Relaxed structures: amorphous B64Si19Al17 oxynitride with 50% N

A learned potential made each cell by melting and quenching, and DFT then relaxed it at 0 K.

A cell of the glass, with its volume free (Al8B28N28O28Si8), relaxed in r2SCAN+rVV10:
100
Lattice="10.3721 0 0 0 10.3721 0 0 0 10.3721" pbc="T T T"
O 6.309 5.227 0.076
B 4.575 1.29 0.229
O 0.117 4.524 0.25
B 9.504 5.496 0.166
N 0.993 10.14 0.432
N 3.124 1.324 0.511
Al 7.055 6.939 0.481
B 0.363 8.871 0.546
N 7.473 3.067 0.728
O 3.415 8.906 0.756
N 0.802 2.249 0.865
B 6.363 3.924 0.874
N 5.574 0.59 1.008
B 0.279 0.926 0.956
B 0.218 3.525 1.233
B 4.03 4.327 1.17
B 4.17 7.846 1.2
N 5.618 7.913 1.184
O 9.317 0.672 1.381
N 8.919 6.15 1.362
Al 7.216 1.377 1.566
N 5.182 3.622 1.585
O 3.483 6.805 1.704
N 9.819 8.638 1.656
Si 5.916 9.49 1.788
B 8.901 9.739 1.796
O 3.022 4.581 2.096
B 9.698 7.277 2.074
N 7.562 9.752 2.235
B 9.723 5.365 2.44
N 10.117 3.994 2.5
B 3.155 5.87 2.61
N 10.325 6.495 3.115
Al 5.292 2.862 3.298
N 6.859 1.868 3.365
O 5.374 9.653 3.363
O 2.546 9.43 3.72
Al 7.086 0.017 4.006
N 2.836 6.182 3.987
B 8.095 2.058 4.104
Si 10.249 3.442 4.146
N 4.061 1.76 4.223
O 0.521 1.954 4.244
O 5.366 4.356 4.18
Al 3.955 10.27 4.226
N 8.758 0.831 4.387
Si 1.151 6.237 4.367
N 8.621 3.356 4.618
B 10.142 0.848 4.705
N 0.785 4.655 4.96
B 5.832 5.221 5.1
B 3.553 5.856 5.23
Al 1.8 9.222 5.237
B 4.158 2.205 5.47
B 7.68 3.806 5.583
O 7.123 5.064 5.613
N 4.926 6.208 5.632
N 1.02 7.467 5.56
O 6.432 10.003 5.577
N 0.353 10.222 5.574
B 1.801 4.283 5.911
O 3.424 9.87 6.086
O 2.833 5.16 6.188
N 7.166 2.774 6.517
O 1.788 3.072 6.53
B 0.148 7.388 6.567
N 4.521 2.678 6.671
B 5.831 2.738 6.67
B 6.841 10.068 6.85
O 6.832 7.436 7.142
Si 9.983 10.363 7.073
Si 5.349 6.85 7.172
N 8.263 9.997 7.314
N 10.065 1.609 7.587
O 4.284 7.99 7.611
Si 4.147 9.613 7.579
Al 8.275 1.772 7.675
N 9.808 7.471 7.681
Si 0.86 2.786 7.817
O 0.066 4.254 7.946
N 5.744 10.314 7.857
Al 8.049 8.198 8.077
O 0.481 9.521 8.215
O 5.206 5.727 8.38
B 0.22 8.265 8.65
B 9.319 4.438 8.659
O 8.424 3.4 8.777
O 3.105 9.963 8.786
B 6.005 0.976 8.863
O 1.898 2.575 9.065
N 7.312 1.445 9.175
O 8.949 5.6 9.313
O 4.937 1.728 9.353
B 5.09 5.265 9.619
B 7.68 2.678 9.753
O 7.802 8.005 9.761
O 0.51 7.876 9.943
O 3.963 4.823 10.232
B 2.014 2.141 10.345
Si 2.68 10.119 10.367

A cell of the glass, with its volume free (Al7B28N27O28Si8), relaxed in r2SCAN+rVV10:
98
Lattice="10.2748 0 0 0 10.2748 0 0 0 10.2748" pbc="T T T"
B 1.993 2.977 0.043
B 1.131 5.294 0.018
N 6.807 9.502 0.018
N 8.34 1.243 0.237
B 5.56 8.926 0.323
B 9.181 6.242 0.429
N 2.965 7.346 0.357
O 2.07 9.436 0.442
Si 1.003 0.419 0.473
B 6.718 6.161 0.644
N 2.055 1.718 0.747
B 7.447 0.226 0.756
N 1.776 4.223 0.753
N 0.286 6.247 0.808
O 5.527 6.544 1.191
N 8.002 6.599 1.207
N 4.541 1.732 1.269
O 4.944 9.162 1.527
B 3.172 1.327 1.613
N 10.194 0.199 1.801
Si 8.843 1.32 1.939
Al 3.175 8.653 1.903
B 1.027 6.665 1.968
O 7.376 0.412 2.163
B 1.92 4.379 2.159
O 1.288 8.022 2.341
B 8.056 7.389 2.394
Al 5.071 0.447 2.503
N 3.106 0.243 2.7
O 9.068 8.222 2.681
N 1.57 5.629 2.81
N 9.009 2.634 2.915
O 2.429 3.351 2.92
Al 5.305 6.582 2.876
Si 0.118 9.138 2.854
O 5.13 4.959 3.391
O 7.003 7.281 3.351
O 4.008 7.676 3.375
B 8.906 3.427 3.948
O 5.471 0.506 4.181
B 1.158 5.674 4.191
O 0.663 9.696 4.24
Al 2.213 0.232 4.365
B 5.144 4.082 4.354
Si 2.302 3.313 4.522
O 0.486 6.808 4.584
O 6.203 3.403 4.853
O 8.925 4.265 4.917
B 6.331 10.054 4.928
O 1.351 4.55 4.974
O 2.101 1.845 5.077
O 3.876 3.778 5.055
Si 7.281 7.616 5.079
Al 4.315 8.035 5.104
O 8.842 8.041 5.225
N 6.022 8.706 5.343
O 7.536 0.307 5.352
B 9.871 7.178 5.585
O 2.962 9.152 5.572
O 7.133 6.175 5.696
O 4.417 6.508 5.956
B 6.261 2.869 6.123
Al 8.473 5.288 6.345
B 3.947 3.68 6.526
B 7.769 0.893 6.564
B 2.14 8.606 6.605
N 7.482 2.301 6.658
N 9.846 6.508 6.847
N 5.077 2.976 6.967
N 2.27 7.264 7.111
O 1.181 9.478 7.11
N 2.959 4.453 7.184
Si 3.562 6.12 7.268
B 8.168 3.091 7.648
N 8.067 0.187 7.806
N 7.77 4.436 7.762
Si 0.826 6.72 7.973
B 2.088 4.227 8.315
B 5.129 2.639 8.384
O 9.226 2.561 8.362
B 0.735 9.39 8.429
Al 6.503 0.033 8.719
N 4.321 6.018 8.836
Si 9.072 1.048 8.939
O 2.045 3.003 8.944
N 1.3 5.32 8.865
N 5.354 1.378 9.02
B 7.777 5.136 9.001
N 0.873 8.093 9.089
N 0.302 0.288 9.182
B 5.213 4.949 9.376
N 4.883 3.528 9.509
O 8.954 5.68 9.475
O 4.954 8.279 9.534
N 6.596 5.349 9.77
B 4.099 7.165 9.752
B 1.925 8.172 10.076
B 4.946 2.201 10.236

A cell of the glass, with its volume free (Al7B27N28O27Si9), relaxed in r2SCAN+rVV10:
98
Lattice="10.3788 0 0 0 10.3788 0 0 0 10.3788" pbc="T T T"
O 4.067 10.128 0.111
B 5.875 2.966 0.224
B 7.343 5.037 0.21
B 8.753 9.413 0.171
B 2.61 9.81 0.237
Si 2.125 3.796 0.313
N 7.558 8.862 0.27
N 10.035 9.735 0.264
O 8.681 4.909 0.352
N 6.539 6.217 0.522
B 0.825 6.078 0.688
Al 4.245 1.47 0.887
N 2.718 2.479 1.243
N 1.75 5.148 1.299
O 4.308 7.436 1.409
N 2.188 9.121 1.384
N 5.722 2.463 1.549
O 0.152 6.978 1.633
Al 0.428 8.826 1.67
B 7.184 9.107 1.694
Si 5.723 6.724 1.947
O 7.55 10.339 2.138
Si 3.524 8.541 2.245
B 3.209 2.816 2.55
B 2.356 5.122 2.598
N 6.594 8.12 2.557
O 4.362 9.879 2.72
N 3.405 4.195 2.979
B 10.127 7.054 3.048
N 3.92 1.74 3.252
Si 5.596 2.298 3.299
N 10.026 8.449 3.332
N 5.304 5.859 3.372
B 3.613 0.377 3.511
B 7.641 0.371 3.507
B 4.674 4.604 3.594
O 1.765 5.857 3.597
O 3.027 7.971 3.682
O 6.623 1.237 3.932
O 0.279 2.458 3.908
O 9.894 6 3.916
B 6.487 8.496 3.943
N 9.09 0.591 3.977
B 9.46 1.917 4.316
B 0.686 5.369 4.295
N 5.416 3.61 4.449
O 7.513 9.369 4.372
Si 9.187 9.357 4.514
N 2.679 10.235 4.51
B 2.603 8.779 4.662
B 1.089 2.986 4.903
O 5.618 8.188 4.892
O 8.606 2.691 5.093
Al 5.228 6.543 5.173
N 0.904 4.359 5.326
O 1.999 2.118 5.436
B 2.1 0.736 5.537
O 1.992 8.064 5.745
O 3.622 6.316 5.892
Si 5.818 3.967 6.116
N 9.431 8.741 6.141
B 7.997 2.237 6.231
B 2.425 6.721 6.243
N 6.376 5.61 6.314
N 1.69 0.099 6.74
B 0.916 4.776 6.724
Al 0.785 8.924 6.846
O 8.609 1.183 6.916
N 6.908 2.897 6.883
B 8.48 8.153 6.95
N 1.434 6.058 7.135
O 4.597 3.791 7.262
B 7.412 5.961 7.285
O 0.3 3.943 7.659
N 7.648 7.465 7.733
Si 2.612 0.482 8.097
N 8.207 5.067 8.074
O 4.086 10.135 8.084
B 9.059 1.463 8.182
N 2.659 2.145 8.228
O 0.962 8.1 8.33
Si 7.413 3.601 8.39
B 1.012 6.747 8.443
Al 0.906 2.51 8.508
Si 3.913 3.181 8.581
N 10.261 0.93 8.662
O 8.585 2.552 8.888
O 5.31 8.448 9.21
B 4.583 9.526 9.191
Al 9.735 4.735 9.293
B 0.423 0.071 9.62
O 3.238 4.291 9.572
Al 6.763 7.562 9.555
N 1.853 10.3 9.56
O 4.902 2.266 9.684
N 0.592 6.097 9.652
N 6.599 3.918 9.88
O 0.675 3.382 10.026

A cell of the glass, with its volume free (Al8B28N28O28Si8), relaxed in r2SCAN+rVV10:
100
Lattice="10.3017 0 0 0 10.3017 0 0 0 10.3017" pbc="T T T"
B 3.217 3.615 0.134
Si 4.973 0.596 0.163
Si 9.054 4.164 0.219
N 7.63 3.171 0.372
B 3.726 7.588 0.471
B 2.468 9.671 0.48
N 2.275 8.158 0.574
Si 7.456 9.849 0.726
Si 5.92 3.407 0.823
O 2.638 4.604 0.788
O 3.71 10.108 0.827
O 8.238 8.464 0.917
B 10.208 6.206 1.114
N 5.506 1.782 1.263
N 10.167 4.75 1.315
O 4.512 7.12 1.399
O 5.887 4.556 1.971
Al 1.605 4.639 2.188
N 9.959 7.098 2.17
N 7.101 0.119 2.295
B 6.432 1.38 2.295
Si 8.478 7.823 2.447
Al 1.226 8.045 2.392
Al 5.496 6.189 2.542
O 1.388 1.908 2.64
B 0.69 0.714 2.735
O 9.623 0.979 2.723
O 1.988 6.412 2.749
N 1.339 9.764 2.922
N 7.015 7.193 3.091
O 6.914 2.264 3.169
Si 8.398 0.205 3.424
B 2.4 2.306 3.499
N 2.537 3.756 3.509
B 3.015 6.776 3.611
O 8.85 8.963 3.577
N 4.118 5.782 3.881
B 3.746 4.311 4.035
Al 6.41 3.5 4.199
N 3.142 1.359 4.323
O 7.51 4.753 4.379
N 3.044 8.006 4.357
Al 2.425 9.847 4.441
B 6.975 7.515 4.486
N 4.654 3.403 4.717
O 8.094 0.715 4.942
B 4.129 2.047 5.082
Al 4.247 7.02 5.366
N 5.88 7.72 5.363
N 8.11 7.273 5.62
Al 8.311 5.415 5.681
O 6.846 2.574 5.851
B 7.589 1.406 5.978
N 1.443 10.171 6.086
O 9.794 4.821 6.24
O 0.757 7.81 6.196
N 4.711 1.576 6.375
B 6.725 7.181 6.391
B 0.508 9.177 6.403
B 5.621 2.701 6.648
O 6.702 5.769 6.826
N 4.245 5.911 6.905
B 0.579 4.746 7.016
N 1.703 5.683 7.018
Si 8.601 8.074 7.047
N 9.501 9.475 7.008
B 1.301 0.869 7.132
B 5.471 5.157 7.071
B 1.444 7.107 7.136
B 9.183 0.523 7.336
O 7.879 1.022 7.272
B 3.047 5.23 7.376
Si 3.953 0.69 7.623
N 10.276 1.41 7.565
N 5.53 3.781 7.577
O 6.995 8.105 7.661
N 4.132 9.263 7.693
N 2.366 1.226 8.002
O 0.594 3.765 8.004
O 9.332 7.012 7.996
O 3.201 4.131 8.18
B 10.247 2.637 8.298
N 1.978 7.792 8.381
B 3.332 8.305 8.375
B 4.499 3.807 8.599
Al 5.639 8.703 8.676
O 4.703 1.224 8.987
B 9.547 6.382 9.169
O 4.21 7.68 9.412
B 2.174 1.358 9.46
O 8.668 5.367 9.49
O 9.553 2.723 9.57
B 1.45 7.546 9.723
N 4.658 3.742 9.987
N 0.312 6.737 10.046
O 1.634 0.2 10.091
N 6.101 9.676 10.091
O 8.379 0.71 10.231
B 8.361 2.033 10.173
O 2.529 2.403 10.227

A cell of the glass, with its volume free (Al7B29N28O28Si8), relaxed in r2SCAN+rVV10:
100
Lattice="10.5128 0 0 0 10.5128 0 0 0 10.5128" pbc="T T T"
O 5.915 1.571 0.12
Al 6.727 10.463 0.287
B 2.944 3.223 0.496
N 5.237 9.376 0.458
N 4.179 4.01 0.644
O 10.308 2.705 0.749
O 2.788 8.221 1.114
N 7.58 3.77 1.258
N 7.218 8.133 1.303
B 5.809 8.462 1.382
B 0.868 2.094 1.527
N 2.183 2.544 1.555
Al 5.585 4.23 1.849
Al 5.379 1.45 1.881
Si 9.18 3.422 1.927
O 3.803 0.76 1.983
O 6.81 0.399 2.118
O 0.56 0.966 2.223
B 0.156 5.82 2.292
O 0.915 6.853 2.254
N 9.934 4.786 2.389
B 2.951 1.669 2.47
Si 2.267 7.727 2.542
O 5.098 7.991 2.497
B 7.672 8.108 2.651
B 4.682 6.741 2.878
N 5.68 5.652 3.004
N 9.139 2.16 3.133
N 5.275 2.874 3.091
O 3.346 6.621 3.149
B 10.151 1.111 3.232
B 7.376 0.042 3.353
N 7.889 6.934 3.507
O 1.804 8.874 3.578
N 7.852 9.24 3.554
O 2.986 2.053 3.794
B 6.783 6.17 3.8
B 4.077 2.842 4.001
B 8.033 2.209 4.117
O 7.346 1.036 4.316
N 10.416 0.345 4.405
Al 5.888 4.093 4.566
O 10.042 8.154 4.647
N 7.645 3.481 4.715
Si 8.453 8.048 4.711
Si 0.669 9.34 4.682
N 4.198 3.735 5.117
B 8.701 4.252 5.219
O 6.46 5.801 5.18
B 10.503 1.235 5.546
O 1.489 4.6 5.467
N 9.628 4.978 5.7
O 1.2 1.782 5.912
B 0.431 5.441 5.982
Si 2.964 4.343 6.061
N 7.499 7.782 6.109
O 9.373 1.604 6.225
O 1.163 9.402 6.185
B 6.548 6.725 6.275
O 0.749 6.548 6.677
B 7.003 9.022 6.679
N 5.651 9.407 6.67
N 3.432 8.007 6.78
B 4.202 9.191 6.801
O 3.39 5.6 6.938
B 4.103 6.765 6.928
B 1.254 2.528 7.041
Al 1.573 8.005 7.147
O 7.942 9.914 7.118
O 3.884 0.039 7.188
B 5.29 0.165 7.244
O 2.562 3.144 7.281
N 5.548 6.645 7.295
B 9.582 1.875 7.582
B 7.6 0.546 7.808
N 6.24 1.039 7.848
N 0.215 2.624 7.976
N 8.74 1.181 8.507
B 3.175 3.231 8.614
N 4.544 3.622 8.686
N 1.008 8.439 8.898
Al 5.872 2.381 8.997
Si 5.623 6.924 8.988
O 7.292 3.508 9.218
O 7.028 7.648 9.263
O 4.213 7.668 9.414
B 9.347 0.222 9.458
B 1.309 9.783 9.482
Al 0.718 2.125 9.639
B 0.02 7.797 9.563
N 0.311 0.288 9.683
N 2.348 2.997 9.721
O 2.675 9.985 9.781
B 4.703 4.45 9.877
O 5.548 5.554 9.915
N 8.331 9.906 10.111
N 9.566 7.307 10.299
Si 8.16 8.197 10.335
B 7.525 3.701 10.439
Si 3.698 8.882 10.429

A cell of the glass, with its volume free (Al8B28N28O28Si8), relaxed in r2SCAN+rVV10:
100
Lattice="10.3182 0 0 0 10.3182 0 0 0 10.3182" pbc="T T T"
B 8.492 3.952 0.041
Si 4.396 3.177 0.408
B 9.26 10.191 0.404
Al 6.306 8.094 0.598
O 4.11 0.001 0.652
B 2.744 0.165 0.715
O 1.024 5.52 0.706
N 5.283 6.613 0.741
N 5.639 1.929 0.946
B 9.889 2.204 0.942
N 9.816 8.909 0.861
B 5.3 0.565 1.03
O 7.808 3.915 1.246
N 9.922 0.836 1.26
B 1.708 3.052 1.506
B 9.066 7.899 1.466
O 6.147 9.81 1.489
N 3.011 2.829 1.559
N 5.222 4.221 1.675
B 0.546 6.35 1.707
N 0.397 3.143 1.786
B 5.046 5.644 1.822
O 2.082 9.911 1.756
Si 6.494 3.171 1.865
N 9.45 6.606 1.965
N 7.664 7.989 1.996
Si 0.466 9.856 2.009
O 1.458 7.13 2.317
B 8.205 6.712 2.714
Si 6.887 9.282 2.926
N 4.39 6.087 2.999
Al 2.907 7.034 3.177
Al 3.378 2.254 3.346
O 6.846 2.675 3.372
O 7.718 0.221 3.475
O 0.281 9.509 3.546
Al 0.32 3.053 3.636
O 7.65 6.22 3.791
N 4.212 0.708 3.954
N 5.809 8.499 3.958
O 1.702 2.046 4.061
O 3.006 8.505 4.147
Si 7.791 1.679 4.223
O 9.278 2.26 4.248
Si 4.198 5.197 4.423
Si 4.433 9.349 4.362
N 3.995 3.536 4.525
O 2.514 5.818 4.553
Al 1.259 8.806 4.808
O 0.474 4.52 4.874
B 1.142 5.861 4.912
Al 6.627 7.01 5.08
N 0.535 7.079 5.145
B 4.115 0.764 5.396
O 8.031 8.558 5.44
N 5.344 5.717 5.558
Al 1.628 1.485 5.779
O 7.287 1.593 5.76
B 4.009 3.113 5.87
Al 9.331 7.473 6.047
O 4.451 9.874 5.958
O 3.469 1.798 6.1
B 0.012 3.817 6.142
N 1.481 10.037 6.12
O 8.076 6.259 6.306
O 0.773 2.798 6.539
B 7.283 9.023 6.498
B 5.592 4.735 6.571
O 9.216 4.235 6.745
B 8.046 4.961 6.717
O 6.264 8.125 6.82
B 7.646 1.169 7.025
N 4.523 3.791 7.001
O 6.849 4.419 7.058
B 2.125 9.656 7.333
N 7.532 10.106 7.371
O 9.89 8.248 7.485
O 2.885 0.31 7.973
O 8.008 2.044 8.017
N 2.034 8.298 7.952
B 0.67 7.756 8.102
B 5.803 8.064 8.159
B 4.286 3.479 8.406
N 4.579 7.373 8.443
B 3.108 7.512 8.545
B 7.563 9.702 8.78
B 2.948 1.19 8.996
N 0.423 6.586 8.96
B 8.522 1.648 9.237
N 3.754 2.348 9.153
B 9.573 5.884 9.231
N 6.687 8.616 9.186
N 4.645 4.424 9.442
N 8.401 0.232 9.64
N 8.609 5.12 9.579
N 2.778 6.501 9.554
Si 4.461 6.099 9.665
B 1.473 6.158 9.873
O 2.086 0.816 10.058
N 9.135 2.63 10.11
